Relaxed point defects in Bi3Te3Ba4Sr3K (P21/m)

Each is one defect in a periodic cell, named by the atoms that it adds and removes. Nearby atoms may have rearranged, and its site needn't be the most stable one. Unless it was free, the lattice is the bulk crystal's, which may come from another functional.

One Te vacancy (Ba24Bi18K6Sr18Te17), relaxed in r2SCAN+rVV10:
83
Lattice="13.7717 0 -0.1137 27.5433 14.957 -0.2273 -13.9034 0 17.3562" pbc="T T T"
Ba 23.047 6.241 0.221
Ba 23.036 11.205 0.228
Ba 9.117 1.246 0.422
K 12.963 1.253 1.083
K 26.746 11.195 1.236
K 12.984 6.253 1.315
Te 19.856 6.229 1.635
Te 19.846 11.218 1.65
Te 29.173 13.726 1.579
Te 15.407 3.733 1.684
Te 15.435 8.725 1.709
Te 6.023 1.253 1.795
Bi 24.239 13.736 2.516
Bi 10.47 3.722 2.628
Bi 24.253 8.716 2.553
Ba 30.81 11.227 3.354
Ba 17.048 6.228 3.458
Sr 20.859 8.722 3.529
Sr 34.588 13.705 3.452
Ba 3.228 1.251 3.606
Sr 7.057 3.752 3.671
Ba 27.395 13.728 4.499
Ba 13.627 3.737 4.61
Ba 13.671 8.715 4.649
Sr 23.795 11.216 4.925
Sr 10.022 1.249 5.043
Sr 10.023 6.234 5.049
Bi 31.32 13.713 5.774
Bi 17.505 8.72 5.896
Bi 3.747 3.753 6.013
Bi 22.15 8.725 6.612
Te 26.628 11.222 6.602
Bi 22.171 13.714 6.619
Bi 8.383 3.739 6.729
Te 12.85 6.223 6.74
Te -0.916 1.257 6.842
Sr 19.843 11.216 6.991
Sr 6.071 1.245 7.104
Sr 6.057 6.24 7.104
Ba 16.074 6.247 8.179
Ba 16.092 11.212 8.157
Ba 2.325 1.262 8.262
Ba 25.146 13.708 8.741
Ba 11.355 3.728 8.851
Ba 11.351 8.741 8.852
Sr 21.361 8.722 9.944
Sr 21.383 13.71 9.953
Te 28.426 13.717 10.004
Sr 7.595 3.744 10.063
Te 14.555 8.783 10.295
Bi 19.065 11.221 10.311
Bi 5.294 1.247 10.432
Te 0.797 3.719 10.381
Bi 5.271 6.234 10.428
Bi 23.695 11.218 11.005
Bi 9.943 6.217 11.103
Bi -3.804 1.246 11.303
Sr 17.376 8.752 11.977
Sr 17.377 13.703 11.955
Sr 3.603 3.729 12.085
Ba 13.746 6.242 12.337
Ba 13.699 11.375 12.408
Ba -0.023 1.126 12.462
Sr 20.314 11.234 13.412
Ba 24.196 13.657 13.448
Sr 6.502 6.23 13.525
Ba 10.356 8.712 13.547
Sr -7.246 1.235 13.642
Ba -3.404 3.771 13.654
Bi 16.957 11.218 14.376
Bi 3.123 1.246 14.497
Bi 3.155 6.236 14.479
Te 11.979 6.208 15.301
Te 21.348 13.729 15.308
Te 7.569 3.73 15.392
Te 7.551 8.718 15.383
Te 11.924 11.133 15.371
K 14.436 13.588 15.636
K 0.711 3.811 15.742
K 14.427 8.725 15.672
Ba 18.122 13.711 16.696
Ba 4.358 3.742 16.808
Ba 4.359 8.73 16.807
